Relaxed surfaces of Sr3SnS (Pnma)

Miller indices refer to the conventional cell with roughly a = 8.2 Å, b = 11.2 Å, c = 7.7 Å. A slab's termination, or an adsorbate's site, needn't be the most stable one. Unless it was free, the lattice is the bulk crystal's, which may come from another functional.

A (100) slab (8 S, 8 Sn and 24 Sr atoms), relaxed in r2SCAN+rVV10:
40
Lattice="7.6616 0 0 0 11.1002 0 0 0 30.9485" pbc="T T F"
Sr 1.083 0.126 8.15
Sr 1.083 5.424 8.15
S 3.783 0.08 9.18
Sr 4.609 2.775 9.213
S 3.783 5.471 9.18
Sn 0.236 8.325 9.519
Sr 3.54 8.325 9.513
Sn 0.202 2.775 9.923
Sr 6.093 6.047 11.034
Sr 6.093 10.604 11.034
Sr 2.366 0.493 11.817
Sr 2.366 5.058 11.817
Sn 4.072 8.325 12.853
Sr 6.916 2.775 13.185
S 0.002 0.021 13.462
S 0.002 5.529 13.462
Sr 0.755 8.325 13.537
Sn 3.688 2.775 13.963
Sr 5.302 6.15 15.034
Sr 5.302 10.5 15.034
Sr 1.471 0.6 15.915
Sr 1.471 4.95 15.915
Sn 7.519 8.325 16.986
Sr 4.585 2.775 17.411
S 3.833 5.571 17.487
S 3.833 11.079 17.487
Sr 3.085 8.325 17.764
Sn 0.242 2.775 18.095
Sr 6.197 6.043 19.132
Sr 6.197 10.608 19.132
Sr 2.262 0.497 19.915
Sr 2.262 5.054 19.915
Sn 4.033 8.325 21.025
Sn 4.066 2.775 21.43
Sr 7.371 2.775 21.436
Sr 0.778 8.325 21.736
S 7.613 5.63 21.768
S 7.613 11.021 21.768
Sr 4.914 5.676 22.798
Sr 4.914 10.974 22.798

A (001) slab (8 S, 8 Sn and 24 Sr atoms), relaxed in r2SCAN+rVV10:
40
Lattice="8.25 0 0 0 11.1002 0 0 0 29.7588" pbc="T T F"
Sr 5.473 0.231 7.905
Sr 5.473 5.319 7.905
Sr 8.086 8.325 8.906
S 8.174 0.072 9.002
S 8.174 5.478 9.002
Sn 3.902 2.775 9.245
Sn 4.747 8.325 9.334
Sr 0.421 2.775 9.825
Sr 2.559 6.018 10.504
Sr 2.559 10.632 10.504
Sr 6.655 5.966 11.547
Sr 6.655 10.684 11.547
Sr 4.434 2.775 12.427
Sn 0.569 8.325 12.673
S 4.113 5.588 13.006
S 4.113 11.062 13.006
Sn 7.699 2.775 13.152
Sr 3.804 8.325 13.781
Sr 1.571 0.557 14.364
Sr 1.571 4.993 14.364
Sr 5.696 0.557 15.395
Sr 5.696 4.993 15.395
Sr 7.929 8.325 15.978
Sn 3.574 2.775 16.606
S 8.238 5.588 16.753
S 8.238 11.062 16.753
Sn 4.694 8.325 17.086
Sr 0.309 2.775 17.332
Sr 2.53 5.966 18.212
Sr 2.53 10.684 18.212
Sr 6.684 6.018 19.255
Sr 6.684 10.632 19.255
Sr 4.546 2.775 19.934
Sn 0.622 8.325 20.425
Sn 8.027 2.775 20.514
S 4.049 0.072 20.757
S 4.049 5.478 20.757
Sr 3.961 8.325 20.853
Sr 1.348 0.231 21.854
Sr 1.348 5.319 21.854

A (121) slab (12 S, 12 Sn and 36 Sr atoms), relaxed in r2SCAN+rVV10 with the first 20 atoms held:
60
Lattice="11.2589 0 0 -0.8315 15.7888 0 0 0 26.6961" pbc="T T F"
Sr 4.85 13.381 11.647
Sr -0.053 2.226 11.832
Sr 0.885 10.163 11.791
Sr 5.716 5.19 11.941
Sr 8.839 7.763 12.435
Sn 8.732 4.158 12.961
Sn 2.865 3.976 13.141
Sr 3.626 0.733 13.309
S 0.416 7.714 13.348
S 6.045 7.714 13.348
S 0 15.608 13.348
S 5.629 15.608 13.348
Sr 8.465 14.695 13.387
Sn 9.225 11.451 13.555
Sn 3.358 11.27 13.735
Sr 3.251 7.664 14.261
Sr 6.374 10.238 14.755
Sr -0.053 5.264 14.905
Sr 0.885 13.201 14.864
Sr 7.24 2.046 15.049
Sr 5.481 6.667 8.12
Sr -0.157 8.83 8.135
Sr 0.494 0.812 8.189
Sr 5.884 14.541 8.182
Sr 2.887 11.606 8.667
S 0.465 3.538 9.217
S 6.041 3.983 9.248
Sn 8.228 7.986 9.294
S 0.079 11.511 9.257
S 5.685 11.886 9.292
Sn 2.814 8.194 9.353
Sr 8.906 4.685 9.462
Sn 2.91 15.471 9.588
Sr 3.344 3.027 9.701
Sn 8.519 15.311 9.949
Sr 8.52 11.598 10.04
Sr 6.907 1.552 10.944
Sr 0.226 13.952 10.929
Sr 1.08 5.981 11.035
Sr 5.367 9.402 10.984
Sr 6.723 6.025 15.712
Sr -0.248 9.446 15.661
Sr 0.606 1.475 15.768
Sr 5.183 13.875 15.752
Sn 3.571 0.117 16.747
Sr 3.57 3.83 16.657
Sr 8.746 12.4 16.995
Sn 8.349 15.745 17.108
Sr 3.184 10.742 17.234
Sn 9.277 7.233 17.343
S 6.406 3.541 17.404
S 0.752 3.916 17.439
Sn 3.862 7.441 17.402
S 6.049 11.444 17.448
S 0.367 11.889 17.479
Sr 9.204 3.821 18.029
Sr 6.207 0.887 18.514
Sr 0.338 14.615 18.507
Sr 0.989 6.597 18.561
Sr 6.609 8.76 18.576

A (201) slab (12 S, 12 Sn and 36 Sr atoms), relaxed in r2SCAN+rVV10 with the first 22 atoms held:
60
Lattice="11.1002 0 0 0 17.4029 0 0 0 25.9478" pbc="T T F"
Sn 2.775 17.313 10.984
Sr 2.775 7.301 11.332
S 0 8.164 11.447
S 5.55 8.164 11.447
Sr 8.325 9.026 11.563
Sn 8.325 16.417 11.911
Sr 6.165 13.551 12.546
Sr 10.486 13.551 12.546
Sr 8.325 2.264 12.607
Sn 2.775 11.677 12.634
Sr 6.165 5.698 13.003
Sr 10.486 5.698 13.003
S 0 2.835 13.263
S 5.55 2.835 13.263
Sr 0.614 17.375 13.524
Sr 4.936 17.375 13.524
Sr 2.775 3.406 13.92
Sn 8.325 11.396 13.892
Sr 0.614 9.522 13.981
Sr 4.936 9.522 13.981
Sn 2.775 6.656 14.616
Sr 2.775 14.047 14.964
Sr 2.775 1.645 7.785
S 5.683 1.363 7.895
S 10.968 1.363 7.895
Sr 8.325 2.407 8.005
Sn 8.325 9.657 8.422
Sr 8.325 12.902 8.844
Sr 6.169 6.767 8.889
Sr 10.482 6.767 8.889
Sn 2.775 4.996 9.131
S 5.56 13.522 9.547
S 11.09 13.522 9.547
Sr 5.854 16.465 9.589
Sr 10.797 16.465 9.589
Sr 0.327 10.643 9.868
Sr 5.223 10.643 9.868
Sr 0.475 2.931 10.344
Sr 5.075 2.931 10.344
Sr 2.775 14.037 10.31
Sn 8.325 4.711 10.364
S 0.016 14.852 15.063
S 5.534 14.852 15.063
Sr 8.325 15.612 15.061
Sn 8.325 5.621 15.711
Sn 2.775 0.982 16.165
Sr 6.164 2.592 16.223
Sr 10.486 2.592 16.223
Sr 8.325 9.003 16.186
Sr 5.891 12.429 16.676
Sr 10.76 12.429 16.676
Sr 0.35 6.63 16.862
Sr 5.2 6.63 16.862
S 0.005 9.487 16.976
S 5.545 9.487 16.976
Sn 8.325 0.382 17.393
Sr 0.617 16.297 17.618
Sr 4.933 16.297 17.618
Sr 2.775 10.15 17.652
Sn 2.775 13.347 18.104
